Relaxed point defects in Mg2CdZnSe4 (I-42m)

Each is one defect in a periodic cell, named by the atoms that it adds and removes. Nearby atoms may have rearranged, and its site needn't be the most stable one. Unless it was free, the lattice is the bulk crystal's, which may come from another functional.

Ti in place of one Cd atom (Cd11Mg24Se48TiZn12, charge +2), relaxed in r2SCAN+rVV10:
96
Lattice="-8.8773 -8.8773 -5.8528 8.8773 -8.8773 -5.8528 5.9182 -5.9182 11.7056" pbc="T T T"
Ti 0.001 -17.752 -11.7
Se -1.434 -16.318 -10.388
Mg 0.049 -14.787 -8.745
Se 1.397 -16.354 -7.284
Se -1.406 -13.259 -7.332
Se 4.555 -13.194 -7.324
Cd 2.946 -20.694 -5.85
Zn -0.003 -11.852 -5.859
Cd 2.899 -8.88 -5.854
Cd 2.983 -14.771 -5.834
Zn 5.865 -11.895 -5.754
Se -7.441 -10.31 -4.529
Se 1.393 -19.146 -4.375
Se 4.528 -16.353 -4.387
Se 1.395 -13.235 -4.4
Se 7.333 -13.245 -4.39
Se -1.388 -10.46 -4.397
Se 4.509 -10.422 -4.398
Se -4.507 -7.327 -4.384
Se 1.376 -7.305 -4.381
Mg 2.95 -17.733 -2.93
Mg 0.003 -14.797 -2.927
Mg 5.911 -14.801 -2.901
Mg -2.955 -11.827 -2.927
Mg 2.944 -11.846 -2.919
Mg 8.824 -11.842 -2.892
Mg -0.003 -8.89 -2.927
Mg 5.909 -8.927 -2.898
Mg -5.91 -8.822 -2.89
Mg -2.937 -5.92 -2.907
Mg 2.961 -5.937 -2.939
Se 4.378 -19.298 -1.456
Se 1.564 -16.185 -1.45
Se 7.511 -16.175 -1.459
Se -1.568 -13.4 -1.473
Se 4.342 -13.398 -1.457
Se -4.375 -10.27 -1.478
Se 1.568 -10.271 -1.466
Se -1.575 -7.51 -1.456
Se 4.375 -7.479 -1.48
Se 1.547 -4.37 -1.462
Se 7.484 -10.265 -1.438
Zn 3.016 -3.019 -0.09
Cd 5.921 -17.693 0.004
Zn 2.946 -14.786 0.012
Zn 8.89 -14.772 0.006
Cd 0 -11.835 -0.015
Cd 5.899 -11.85 0.018
Zn -2.975 -8.886 0.015
Zn 2.965 -8.885 -0.013
Zn 8.867 -8.869 0.039
Cd -0.002 -5.972 0.003
Cd 5.907 -5.914 0.018
Se -4.346 -13.403 1.442
Se 7.465 -19.302 1.465
Se 4.342 -16.171 1.473
Se 10.297 -16.183 1.471
Se 1.534 -13.397 1.486
Se 7.488 -13.399 1.461
Se -1.572 -10.295 1.476
Se 4.348 -10.271 1.461
Se 1.578 -7.498 1.462
Se 7.468 -7.473 1.473
Se 4.32 -4.321 1.47
Mg 2.974 -17.758 2.914
Mg 8.881 -17.727 2.932
Mg 0.008 -14.846 2.899
Mg 5.917 -14.78 2.926
Mg 11.831 -14.743 2.895
Mg -3.008 -11.824 2.9
Mg 2.96 -11.838 2.923
Mg 8.859 -11.829 2.921
Mg -0.008 -8.876 2.918
Mg 5.91 -8.882 2.926
Mg 2.95 -5.923 2.925
Se 7.292 -16.37 4.379
Se 1.407 -16.345 4.394
Se 10.425 -13.256 4.394
Se 4.533 -13.205 4.391
Se 1.358 -10.473 4.387
Se 7.311 -10.438 4.396
Se 4.511 -7.318 4.385
Se 1.4 -4.496 4.371
Se -1.521 -13.356 4.541
Zn 11.779 -11.779 5.744
Cd 2.948 -8.886 5.838
Cd 8.895 -8.895 5.83
Zn 5.92 -5.922 5.819
Cd 3.011 -14.789 5.852
Zn 5.921 -11.82 5.859
Zn 0.058 -11.778 5.952
Se 10.473 -10.475 7.315
Se 4.514 -10.418 7.334
Se 7.315 -7.317 7.294
Mg 5.966 -8.887 8.749
Se 4.485 -7.351 10.391

Ti in place of one Cd atom (Cd11Mg24Se48TiZn12, charge +1, atomic moments summing to 0.9 μB), relaxed in r2SCAN+rVV10:
96
Lattice="-8.8773 -8.8773 -5.8528 8.8773 -8.8773 -5.8528 5.9182 -5.9182 11.7056" pbc="T T T"
Se -1.491 -16.261 -10.365
Mg 0.013 -14.803 -8.777
Se 1.394 -16.361 -7.317
Se -1.407 -13.255 -7.335
Se 4.545 -13.208 -7.322
Cd 2.968 -14.783 -5.858
Zn -0.011 -11.85 -5.863
Cd 2.925 -8.881 -5.856
Zn 5.894 -11.862 -5.796
Se 4.521 -16.356 -4.394
Se 1.389 -13.237 -4.404
Se 7.324 -13.245 -4.388
Se -1.398 -10.456 -4.399
Se 4.51 -10.43 -4.391
Se -4.516 -7.325 -4.385
Se 1.378 -7.313 -4.389
Mg 2.95 -17.743 -2.929
Mg -0.002 -14.8 -2.93
Mg 5.912 -14.802 -2.91
Mg -2.963 -11.837 -2.932
Mg 2.946 -11.845 -2.927
Mg 8.861 -11.834 -2.925
Mg -5.928 -8.865 -2.928
Mg -0.007 -8.889 -2.932
Mg 5.922 -8.896 -2.929
Mg -2.95 -5.925 -2.914
Mg 2.957 -5.932 -2.943
Se 4.368 -19.309 -1.464
Se 1.558 -16.189 -1.45
Se 7.503 -16.185 -1.461
Se -1.571 -13.403 -1.469
Se 4.34 -13.401 -1.457
Se -4.375 -10.276 -1.48
Se 1.561 -10.273 -1.468
Se 7.485 -10.269 -1.468
Se -1.573 -7.506 -1.459
Se 4.368 -7.482 -1.484
Se 1.554 -4.368 -1.472
Zn 2.988 -2.988 -0.059
Cd 5.919 -17.723 0.003
Zn 2.943 -14.789 0.013
Zn 8.888 -14.781 0.001
Cd -0.003 -11.837 -0.011
Cd 5.907 -11.84 0.001
Cd 11.835 -11.833 0.009
Zn -2.977 -8.89 0.008
Zn 2.96 -8.879 -0.015
Zn 8.874 -8.879 0.005
Cd -0.003 -5.949 -0.003
Cd 5.908 -5.918 0.008
Ti -0.001 -0.004 0
Se 1.495 -1.502 1.337
Se 7.471 -19.31 1.469
Se 4.345 -16.18 1.468
Se 10.291 -16.188 1.469
Se 1.534 -13.4 1.485
Se 7.484 -13.399 1.456
Se -1.575 -10.295 1.473
Se 4.345 -10.27 1.456
Se 10.269 -10.272 1.465
Se 1.572 -7.492 1.458
Se 7.475 -7.483 1.457
Se 4.33 -4.337 1.457
Mg 2.964 -17.76 2.911
Mg 8.878 -17.74 2.93
Mg -0.013 -14.814 2.928
Mg 5.916 -14.787 2.924
Mg 11.844 -14.783 2.924
Mg -2.977 -11.845 2.925
Mg 2.956 -11.836 2.923
Mg 8.866 -11.834 2.922
Mg -0.005 -8.88 2.918
Mg 5.913 -8.881 2.922
Mg 2.955 -5.923 2.921
Se 1.403 -16.352 4.383
Se 7.296 -16.367 4.383
Se 4.522 -13.217 4.391
Se 10.433 -13.249 4.387
Se 1.368 -10.464 4.39
Se 7.31 -10.439 4.397
Se 4.516 -7.318 4.388
Se 1.402 -4.505 4.373
Se -1.468 -13.299 4.515
Cd 2.984 -14.793 5.85
Zn 11.817 -11.818 5.794
Cd 2.948 -8.888 5.84
Zn 5.922 -5.926 5.838
Zn 0.021 -11.812 5.907
Zn 5.915 -11.828 5.855
Cd 8.885 -8.889 5.85
Se 10.461 -10.468 7.31
Se 4.514 -10.428 7.33
Se 7.31 -7.317 7.316
Se 4.532 -4.534 7.314
Mg 5.931 -8.877 8.774
Se 4.426 -7.42 10.363

Ti in place of one Cd atom (Cd5Mg12Se24TiZn6, charge +2), relaxed in HSE06:
48
Lattice="2.9591 -8.8773 -5.8528 2.9591 8.8773 -5.8528 8.8773 -2.9591 5.8528" pbc="T T T"
Mg 5.854 -2.959 -8.754
Se 7.262 -4.54 -7.345
Se 4.525 -1.379 -7.308
Se 10.384 -1.422 -7.337
Se 7.303 1.388 -7.285
Se 4.516 4.479 -7.323
Cd 2.962 2.907 -5.852
Zn 5.946 -5.866 -5.763
Cd 8.81 -2.974 -5.848
Zn 5.901 0.002 -5.802
Ti 2.956 8.867 -5.847
Se 13.356 -1.53 -4.55
Se 4.39 7.434 -4.535
Se 7.332 -7.332 -4.406
Se 4.488 -4.504 -4.384
Se 10.418 -4.515 -4.406
Se 7.306 -1.401 -4.37
Se 10.472 1.394 -4.366
Se 7.319 4.541 -4.35
Se 4.494 1.395 -4.332
Mg 5.915 -8.814 -2.914
Mg 3.009 -5.929 -2.908
Mg 8.865 -5.912 -2.927
Mg 5.918 -2.963 -2.919
Mg 11.826 -3.02 -2.925
Mg 2.96 -0.061 -2.932
Mg 8.891 -0.018 -2.938
Mg 5.914 2.959 -2.914
Se 10.283 -7.47 -1.476
Se 7.468 -4.369 -1.471
Se 10.307 -1.573 -1.507
Se 4.379 -1.54 -1.451
Se 7.54 1.6 -1.491
Se 1.415 1.418 -1.311
Se 10.414 4.485 -1.319
Zn 8.803 -8.82 -0.106
Zn 3.036 -3.026 -0.086
Zn 8.889 -2.965 -0.051
Cd 5.926 -5.915 0.009
Cd 11.828 -5.893 -0.009
Cd 5.977 0.029 -0.025
Zn 8.843 2.898 0.098
Se 7.504 -1.565 1.435
Se 10.266 -4.344 1.454
Se 10.295 1.515 1.488
Mg 8.947 -5.927 2.908
Mg 5.927 -2.888 2.9
Mg 8.824 -0.004 2.912

Ti in place of one Cd atom (Cd5Mg12Se24TiZn6, charge +1, atomic moments summing to 0.9 μB), loosely relaxed in HSE06:
48
Lattice="2.9591 -8.8773 -5.8528 2.9591 8.8773 -5.8528 8.8773 -2.9591 5.8528" pbc="T T T"
Mg 5.893 -2.955 -8.774
Se 7.291 -4.527 -7.337
Se 4.524 -1.387 -7.322
Se 10.408 -1.409 -7.348
Se 7.305 1.388 -7.317
Se 4.521 4.49 -7.335
Cd 8.849 -2.962 -5.857
Cd 2.964 2.935 -5.856
Zn 5.928 -5.892 -5.813
Zn 5.907 0.004 -5.826
Se 13.293 -1.465 -4.496
Se 4.45 7.368 -4.491
Se 7.329 -7.321 -4.399
Se 4.508 -4.505 -4.386
Se 10.428 -4.516 -4.397
Se 7.318 -1.394 -4.382
Se 4.506 1.401 -4.355
Se 10.457 1.398 -4.384
Se 7.323 4.528 -4.372
Mg 5.908 -8.852 -2.942
Mg 2.98 -5.93 -2.937
Mg 8.872 -5.912 -2.93
Mg 5.926 -2.957 -2.927
Mg 11.838 -2.984 -2.937
Mg 2.959 -0.025 -2.924
Mg 8.889 -0.005 -2.934
Mg 5.922 2.961 -2.918
Se 10.283 -7.469 -1.481
Se 7.474 -4.363 -1.471
Se 10.299 -1.565 -1.494
Se 4.376 -1.55 -1.465
Se 7.514 1.581 -1.476
Se 1.492 1.488 -1.372
Se 10.351 4.414 -1.378
Zn 8.845 -8.851 -0.065
Zn 3.001 -2.993 -0.052
Cd 5.918 -5.922 -0.007
Cd 11.834 -5.904 -0.008
Zn 8.89 -2.964 -0.031
Cd 5.951 0.013 -0.01
Ti 11.835 5.913 -0.002
Zn 8.868 2.93 0.053
Se 10.275 -4.349 1.463
Se 7.498 -1.567 1.452
Se 10.29 1.529 1.485
Mg 8.911 -5.921 2.915
Mg 5.933 -2.934 2.914
Mg 8.859 -0.011 2.926

Ti in place of one Cd atom (Cd5Mg12Se24TiZn6, atomic moments summing to 1.7 μB), relaxed in HSE06:
48
Lattice="2.9591 -8.8773 -5.8528 2.9591 8.8773 -5.8528 8.8773 -2.9591 5.8528" pbc="T T T"
Mg 5.924 -2.957 -8.784
Mg 5.91 2.953 -8.791
Se 7.309 -4.525 -7.325
Se 4.517 -1.4 -7.328
Se 10.438 -1.401 -7.334
Se 7.312 1.39 -7.334
Se 4.521 4.518 -7.33
Zn 5.911 -5.919 -5.852
Cd 8.877 -2.961 -5.858
Zn 5.915 -0.003 -5.854
Cd 2.96 2.956 -5.856
Cd 8.873 2.952 -5.858
Se 7.316 -7.316 -4.382
Se 4.518 -4.518 -4.381
Se 10.437 -4.523 -4.382
Se 7.317 -1.399 -4.381
Se 13.256 -1.425 -4.416
Se 4.518 1.393 -4.377
Se 10.44 1.394 -4.384
Se 7.317 4.517 -4.381
Se 4.495 7.332 -4.416
Mg 5.913 -8.887 -2.94
Mg 8.875 -5.919 -2.925
Mg 5.919 -2.96 -2.924
Mg 11.84 -2.953 -2.935
Mg 2.954 0.007 -2.915
Mg 8.879 -0.001 -2.925
Mg 5.918 2.957 -2.923
Mg 11.83 2.961 -2.923
Mg 8.885 5.906 -2.922
Se 10.273 -7.482 -1.474
Se 7.479 -4.358 -1.469
Se 4.357 -1.562 -1.472
Se 10.273 -1.57 -1.471
Se 7.478 1.557 -1.468
Se 1.536 1.537 -1.439
Se 10.296 4.371 -1.441
Zn 8.877 -8.882 -0.004
Cd 11.832 -5.919 -0.001
Zn 2.961 -2.962 0
Zn 8.877 -2.964 0.008
Cd 5.917 -0.004 0.005
Zn 8.877 2.954 0.002
Ti 11.834 5.912 -0.004
Se 10.279 -4.358 1.478
Se 7.479 -1.562 1.476
Se 10.275 1.556 1.476
Mg 8.883 -0.007 2.935

Ti in place of one Cd atom (Cd5Mg12Se24TiZn6, charge -2), relaxed in HSE06:
48
Lattice="2.9591 -8.8773 -5.8528 2.9591 8.8773 -5.8528 8.8773 -2.9591 5.8528" pbc="T T T"
Mg 5.899 -2.953 -8.821
Mg 5.917 2.918 -8.811
Se 7.316 -4.496 -7.356
Se 10.425 -1.403 -7.371
Se 4.521 4.482 -7.357
Se 4.509 -1.411 -7.336
Se 7.318 1.377 -7.33
Zn 5.933 -5.887 -5.871
Zn 5.909 -0.015 -5.856
Zn 5.882 5.925 -5.862
Cd 2.96 -2.944 -5.801
Cd 8.889 -2.947 -5.824
Cd 2.967 2.95 -5.832
Cd 8.865 2.956 -5.837
Se 13.272 -1.465 -4.452
Se 4.407 7.375 -4.486
Se 7.281 -7.301 -4.385
Se 10.429 -4.562 -4.388
Se 4.523 -4.543 -4.381
Se 7.284 -1.412 -4.375
Se 4.514 1.369 -4.378
Se 10.425 1.36 -4.396
Se 7.281 4.519 -4.387
Mg 5.884 -8.902 -2.983
Mg 11.839 -2.988 -2.969
Mg 8.861 -5.937 -2.926
Mg 5.894 -2.97 -2.921
Mg 2.955 -0.013 -2.92
Mg 8.86 -0.029 -2.935
Mg 5.902 2.941 -2.931
Mg 11.823 2.921 -2.943
Mg 8.871 5.89 -2.941
Se 10.284 -7.468 -1.46
Se 7.473 -4.361 -1.467
Se 4.353 -1.564 -1.456
Se 10.296 -1.576 -1.495
Se 7.466 1.539 -1.48
Se 1.534 1.541 -1.441
Se 10.298 4.355 -1.446
Zn 8.879 -8.895 -0.022
Zn 8.894 -2.961 -0.009
Zn 8.863 2.929 -0.008
Cd 5.916 -0.012 0.063
Se 10.249 -4.356 1.492
Se 7.498 -1.596 1.485
Se 10.256 1.539 1.466
Mg 8.864 -0.002 2.929
Ti 8.846 -2.945 5.772

Rh in place of one Cd atom (Cd5Mg12RhSe24Zn6, charge +1, atomic moments summing to 1.6 μB), relaxed in r2SCAN+rVV10:
48
Lattice="2.9591 -8.8773 -5.8528 2.9591 8.8773 -5.8528 8.8773 -2.9591 5.8528" pbc="T T T"
Rh 5.912 -0.015 -11.691
Mg 5.88 -2.944 -8.841
Se 7.275 -4.509 -7.363
Se 4.524 -1.374 -7.358
Se 10.376 -1.373 -7.378
Se 7.282 1.381 -7.338
Se 4.535 4.439 -7.34
Cd 2.961 -2.902 -5.854
Cd 8.84 -2.946 -5.886
Cd 8.859 2.938 -5.87
Zn 5.945 -5.843 -5.79
Zn 5.885 0.001 -5.844
Cd 2.961 2.909 -5.85
Se 13.271 -1.451 -4.637
Se 4.453 7.338 -4.62
Se 7.334 -7.292 -4.399
Se 4.518 -4.469 -4.383
Se 10.404 -4.509 -4.418
Se 7.316 -1.378 -4.405
Se 10.46 1.415 -4.367
Se 4.491 1.371 -4.339
Se 7.332 4.515 -4.347
Mg 5.862 -8.852 -3.02
Mg 2.971 -5.958 -3.016
Mg 11.853 -2.969 -3.005
Mg 8.865 -5.883 -2.918
Mg 5.949 -2.939 -2.918
Mg 8.895 -0.014 -2.929
Mg 5.913 2.941 -2.91
Mg 11.868 2.967 -2.868
Mg 8.904 5.927 -2.871
Mg 2.942 -0.022 -2.841
Se 10.278 -7.432 -1.467
Se 10.305 -1.593 -1.497
Se 7.522 1.572 -1.457
Se 7.473 -4.352 -1.435
Se 4.399 -1.561 -1.431
Se 1.496 1.489 -1.227
Se 10.341 4.398 -1.248
Zn 8.804 -8.803 -0.106
Zn 3.034 -3.053 -0.081
Zn 8.904 -2.97 0.002
Cd 5.971 0.005 0.036
Zn 8.852 2.898 0.103
Se 10.273 -4.342 1.507
Se 7.513 -1.591 1.493
Se 10.265 1.472 1.504
Mg 8.854 -0.048 3.015

Rh in place of one Cd atom (Cd5Mg12RhSe24Zn6, charge -1, atomic moments summing to 1.7 μB), relaxed in r2SCAN+rVV10:
48
Lattice="2.9591 -8.8773 -5.8528 2.9591 8.8773 -5.8528 8.8773 -2.9591 5.8528" pbc="T T T"
Mg 5.925 -2.903 -8.871
Se 7.335 -4.449 -7.356
Se 10.427 -1.348 -7.361
Se 4.519 -1.396 -7.329
Se 7.307 1.394 -7.325
Se 4.533 4.472 -7.336
Zn 5.976 -5.844 -5.854
Cd 8.914 -2.928 -5.882
Zn 5.908 0.003 -5.863
Cd 2.97 -2.932 -5.824
Zn 11.884 -0.04 -5.827
Cd 8.859 2.94 -5.83
Zn 5.853 5.932 -5.822
Se 13.347 -1.513 -4.55
Se 4.394 7.416 -4.551
Se 7.327 -7.281 -4.362
Se 4.547 -4.492 -4.367
Se 10.412 -4.523 -4.382
Se 7.324 -1.393 -4.397
Se 4.51 1.383 -4.381
Se 10.458 1.385 -4.38
Se 7.3 4.528 -4.377
Mg 5.845 -8.898 -3.019
Mg 2.938 -5.975 -3.014
Mg 11.9 -2.939 -3.014
Mg 8.883 -5.907 -2.881
Mg 5.933 -2.938 -2.897
Mg 8.887 -0.006 -2.918
Mg 5.91 2.953 -2.919
Mg 11.804 2.969 -2.854
Mg 8.89 5.876 -2.859
Mg 2.944 0.032 -2.845
Se 10.298 -1.594 -1.485
Se 7.429 1.502 -1.451
Se 10.289 -7.463 -1.433
Se 7.476 -4.35 -1.419
Se 4.351 -1.58 -1.433
Se 1.626 1.604 -1.355
Se 10.2 4.278 -1.38
Zn 8.9 -2.957 0.031
Cd 11.827 -0.007 -0.001
Zn 8.818 2.887 0.031
Cd 5.893 -0.036 0.065
Se 10.274 -4.348 1.52
Se 7.499 -1.583 1.516
Se 10.253 1.514 1.489
Mg 8.913 -0.044 3.025
Rh 8.865 -2.972 5.529

Rh in place of one Cd atom (Cd5Mg12RhSe24Zn6, charge -3), loosely relaxed in r2SCAN+rVV10:
48
Lattice="2.9591 -8.8773 -5.8528 2.9591 8.8773 -5.8528 8.8773 -2.9591 5.8528" pbc="T T T"
Mg 5.921 -2.978 -8.908
Mg 8.728 -0.089 -8.872
Mg 5.789 2.933 -8.882
Se 4.589 -1.356 -7.386
Se 7.312 -4.489 -7.305
Se 10.404 -1.291 -7.308
Se 7.333 1.492 -7.341
Se 4.499 4.552 -7.319
Cd 8.948 -2.955 -5.892
Zn 5.962 0.069 -5.893
Zn 5.907 -5.924 -5.832
Zn 11.798 0.075 -5.705
Cd 8.857 3.017 -5.707
Zn 5.875 5.898 -5.731
Se 13.344 -1.49 -4.648
Se 4.333 7.383 -4.584
Se 7.292 -7.348 -4.354
Se 4.499 -4.495 -4.414
Se 7.37 -1.34 -4.406
Se 4.564 1.46 -4.419
Se 10.357 -4.527 -4.264
Se 10.56 1.614 -4.257
Se 7.408 4.683 -4.251
Mg 11.948 -2.878 -3.065
Mg 5.935 -2.936 -2.978
Mg 2.943 0.003 -2.997
Mg 8.835 -5.99 -2.857
Mg 8.945 0.139 -2.949
Mg 5.978 3.043 -2.924
Se 4.275 -1.655 -1.554
Se 10.334 -1.518 -1.557
Se 10.267 -7.56 -1.483
Se 7.433 -4.368 -1.488
Se 1.741 1.427 -1.366
Se 7.401 1.526 -1.433
Se 9.933 4.098 -1.282
Cd 11.873 -5.942 -0.164
Zn 8.895 -2.922 -0.116
Cd 5.748 -0.03 -0.116
Cd 11.767 0.097 0.027
Zn 8.776 2.75 0.289
Se 7.396 -1.559 1.236
Se 10.358 -4.321 1.269
Se 10.133 1.31 1.719
Mg 8.674 -0.61 3.248
Mg 9.096 -5.233 3.349
Mg 6.346 -2.766 3.272
Rh 8.633 -2.974 4.838

Rh in place of one Cd atom (Cd5Mg12RhSe24Zn6, charge -2, atomic moments summing to 0.9 μB), loosely relaxed in r2SCAN+rVV10:
48
Lattice="2.9591 -8.8773 -5.8528 2.9591 8.8773 -5.8528 8.8773 -2.9591 5.8528" pbc="T T T"
Mg 5.957 -2.877 -8.932
Mg 8.742 -0.028 -8.89
Mg 5.853 2.889 -8.874
Se 4.569 -1.363 -7.382
Se 7.325 -4.419 -7.344
Se 10.4 -1.282 -7.338
Se 7.299 1.414 -7.296
Se 4.541 4.428 -7.286
Cd 3.03 -2.984 -5.975
Cd 8.924 -2.904 -5.879
Zn 5.978 -5.82 -5.812
Zn 5.872 0.041 -5.816
Cd 2.97 2.894 -5.791
Cd 8.897 2.905 -5.755
Zn 5.895 5.863 -5.796
Zn 11.863 0.018 -5.712
Se 4.408 7.414 -4.662
Se 13.356 -1.513 -4.587
Se 7.314 -7.3 -4.364
Se 4.526 -4.471 -4.363
Se 7.363 -1.337 -4.382
Se 10.381 -4.502 -4.333
Se 4.412 1.268 -4.271
Se 10.571 1.528 -4.255
Se 7.295 4.481 -4.314
Mg 11.914 -2.877 -3.028
Mg 8.851 -5.916 -2.869
Mg 5.944 -2.91 -2.937
Mg 8.943 0.093 -2.916
Mg 5.839 2.903 -2.905
Mg 8.855 5.917 -2.826
Mg 2.637 -0.194 -2.668
Se 10.254 -7.499 -1.471
Se 10.286 -1.566 -1.493
Se 7.42 -4.365 -1.445
Se 4.367 -1.636 -1.423
Se 7.415 1.521 -1.42
Se 1.651 1.695 -1.387
Se 10.095 4.302 -1.359
Zn 8.879 -2.978 -0.036
Cd 5.877 -0.053 0.042
Zn 8.798 2.902 0.09
Se 10.321 -4.407 1.31
Se 7.483 -1.62 1.488
Se 10.243 1.51 1.502
Mg 8.875 -0.077 3.002
Mg 9.085 -5.547 3.26
Rh 9.189 -3.279 4.996

Rh in place of one Cd atom (Cd5Mg12RhSe24Zn6, atomic moments summing to 2.5 μB), relaxed in r2SCAN+rVV10:
48
Lattice="2.9591 -8.8773 -5.8528 2.9591 8.8773 -5.8528 8.8773 -2.9591 5.8528" pbc="T T T"
Rh 5.915 -0.007 -11.696
Mg 5.91 -2.947 -8.805
Se 7.284 -4.532 -7.331
Se 4.518 -1.398 -7.321
Se 10.413 -1.395 -7.335
Se 7.304 1.389 -7.303
Se 4.528 4.492 -7.322
Cd 8.858 -2.969 -5.871
Zn 5.892 -5.925 -5.846
Zn 5.902 -0.009 -5.843
Cd 2.96 2.945 -5.849
Cd 8.871 2.953 -5.843
Se 13.28 -1.451 -4.472
Se 4.463 7.358 -4.467
Se 7.316 -7.31 -4.397
Se 4.517 -4.513 -4.385
Se 10.433 -4.524 -4.406
Se 7.318 -1.397 -4.39
Se 4.508 1.384 -4.366
Se 10.459 1.398 -4.379
Se 7.313 4.538 -4.378
Mg 5.89 -8.873 -2.958
Mg 2.959 -5.946 -2.953
Mg 11.852 -2.964 -2.959
Mg 8.874 -5.912 -2.929
Mg 5.925 -2.959 -2.921
Mg 2.937 -0.006 -2.89
Mg 8.889 -0.005 -2.928
Mg 5.916 2.96 -2.924
Mg 11.848 2.97 -2.9
Se 10.266 -7.48 -1.467
Se 7.479 -4.361 -1.451
Se 4.369 -1.561 -1.454
Se 10.29 -1.575 -1.475
Se 7.509 1.582 -1.471
Se 1.498 1.499 -1.381
Se 10.339 4.411 -1.392
Zn 8.871 -8.888 -0.019
Cd 11.832 -5.916 -0.005
Zn 2.951 -2.958 -0.02
Zn 8.891 -2.963 0.002
Cd 5.938 0.017 -0.002
Zn 8.906 2.97 0.006
Se 10.277 -4.358 1.468
Se 7.489 -1.567 1.455
Se 10.268 1.536 1.473
Mg 5.94 -2.955 2.948
Mg 8.873 -0.025 2.954

Rh in place of one Cd atom (Cd11Mg24RhSe48Zn12, charge +2, atomic moments summing to 0.8 μB), relaxed in r2SCAN+rVV10:
96
Lattice="-8.8773 -8.8773 -5.8528 8.8773 -8.8773 -5.8528 5.9182 -5.9182 11.7056" pbc="T T T"
Se -1.381 -16.347 -10.477
Mg 0.063 -14.809 -8.807
Se -1.403 -13.291 -7.368
Se 1.389 -16.37 -7.318
Se 4.542 -13.216 -7.331
Cd 2.963 -14.795 -5.851
Zn 0 -11.884 -5.89
Cd 2.898 -8.893 -5.851
Zn 5.851 -11.926 -5.75
Se 4.511 -16.372 -4.402
Se 1.384 -13.255 -4.41
Se 7.311 -13.29 -4.387
Se -1.391 -10.491 -4.423
Se 4.491 -10.448 -4.397
Se -4.496 -7.326 -4.397
Se 1.363 -7.319 -4.389
Mg 5.946 -8.943 -2.968
Mg -5.951 -8.831 -2.965
Mg 2.966 -5.966 -2.959
Mg 2.932 -17.739 -2.935
Mg -0.014 -14.806 -2.931
Mg 5.89 -14.829 -2.895
Mg 2.927 -11.863 -2.922
Mg -2.971 -11.835 -2.943
Mg 8.81 -11.844 -2.943
Mg -0.013 -8.916 -2.946
Mg -2.935 -5.932 -2.906
Se 4.376 -19.285 -1.463
Se 7.518 -16.184 -1.465
Se -1.585 -13.403 -1.477
Se 4.324 -13.412 -1.456
Se -4.415 -10.279 -1.518
Se 1.557 -10.283 -1.472
Se 7.485 -10.275 -1.468
Se -1.582 -7.539 -1.466
Se 4.4 -7.506 -1.519
Se 1.547 -4.404 -1.482
Se 1.545 -16.193 -1.446
Zn 2.98 -3.004 -0.127
Cd 5.927 -17.692 0.009
Zn 2.923 -14.794 0.015
Zn 8.892 -14.766 -0.003
Cd 5.899 -11.851 -0.011
Cd -0.013 -11.843 -0.016
Cd 11.827 -11.837 0.009
Zn -3.008 -8.911 -0.011
Zn 2.98 -8.901 -0.039
Zn 8.866 -8.88 0.011
Cd -0.011 -5.992 -0.006
Cd 5.896 -5.92 -0.006
Se 1.38 -1.433 1.236
Se 7.483 -13.397 1.448
Se 4.354 -10.278 1.448
Se 1.591 -7.513 1.439
Se 4.29 -4.312 1.443
Se 7.489 -19.278 1.468
Se 4.337 -16.172 1.467
Se 10.312 -16.173 1.468
Se 1.511 -13.403 1.496
Se -1.593 -10.306 1.466
Se 10.262 -10.274 1.463
Se 7.462 -7.479 1.451
Mg 2.977 -17.772 2.898
Mg 8.893 -17.713 2.936
Mg -0.02 -14.827 2.946
Mg 5.915 -14.779 2.918
Mg 11.856 -14.776 2.938
Mg -2.998 -11.837 2.931
Mg 2.96 -11.841 2.91
Mg 8.855 -11.832 2.917
Mg -0.013 -8.881 2.895
Mg 5.91 -8.884 2.919
Mg 2.941 -5.927 2.914
Se 1.394 -4.486 4.349
Se 1.411 -16.354 4.378
Se 7.287 -16.37 4.371
Se 10.418 -13.27 4.388
Se 4.526 -13.207 4.385
Se 1.371 -10.458 4.37
Se 7.309 -10.437 4.401
Se 4.516 -7.309 4.378
Se -1.475 -13.277 4.607
Zn 11.807 -11.811 5.718
Cd 3.012 -14.799 5.844
Cd 2.955 -8.878 5.832
Cd 8.886 -8.898 5.85
Zn 5.922 -5.927 5.835
Zn 0.074 -11.756 5.948
Zn 5.913 -11.823 5.856
Se 10.494 -10.511 7.303
Se 4.509 -10.417 7.335
Se 7.307 -7.319 7.326
Se 4.536 -4.538 7.321
Mg 5.949 -8.893 8.778
Se 4.433 -7.451 10.457
Rh 5.919 -5.931 11.594

Rh in place of one Cd atom (Cd5Mg12RhSe24Zn6, charge +3), relaxed in HSE06:
48
Lattice="2.9591 -8.8773 -5.8528 2.9591 8.8773 -5.8528 8.8773 -2.9591 5.8528" pbc="T T T"
Rh 5.913 0.002 -11.664
Mg 5.814 -2.979 -8.732
Se 10.341 -1.429 -7.353
Se 7.242 -4.556 -7.342
Se 4.53 -1.37 -7.298
Se 7.302 1.396 -7.265
Se 4.509 4.455 -7.317
Cd 8.782 -2.979 -5.845
Zn 5.905 0.002 -5.786
Cd 2.97 2.878 -5.84
Zn 5.957 -5.845 -5.708
Se 13.357 -1.538 -4.615
Se 4.351 7.44 -4.595
Se 7.347 -7.34 -4.411
Se 4.478 -4.488 -4.379
Se 10.405 -4.503 -4.413
Se 7.311 -1.396 -4.366
Se 10.486 1.393 -4.364
Se 4.492 1.388 -4.313
Se 7.306 4.554 -4.337
Mg 5.898 -8.78 -2.924
Mg 3.033 -5.93 -2.905
Mg 8.859 -5.901 -2.931
Mg 5.932 -2.959 -2.917
Mg 11.819 -3.048 -2.92
Mg 2.975 -0.107 -2.947
Mg 8.904 -0.026 -2.941
Mg 5.909 2.956 -2.905
Se 10.282 -7.463 -1.478
Se 7.46 -4.377 -1.463
Se 10.327 -1.571 -1.516
Se 7.589 1.637 -1.508
Se 4.404 -1.528 -1.438
Se 1.382 1.368 -1.246
Se 10.46 4.536 -1.246
Zn 8.744 -8.786 -0.178
Zn 3.076 -3.063 -0.151
Zn 8.899 -2.966 -0.076
Cd 5.924 -5.91 0.015
Cd 11.831 -5.885 -0.017
Cd 6.015 0.063 -0.043
Zn 8.831 2.874 0.168
Se 10.263 -4.341 1.437
Se 7.51 -1.568 1.404
Se 10.305 1.478 1.499
Mg 8.993 -5.937 2.894
Mg 5.915 -2.839 2.877
Mg 8.785 -0.014 2.905
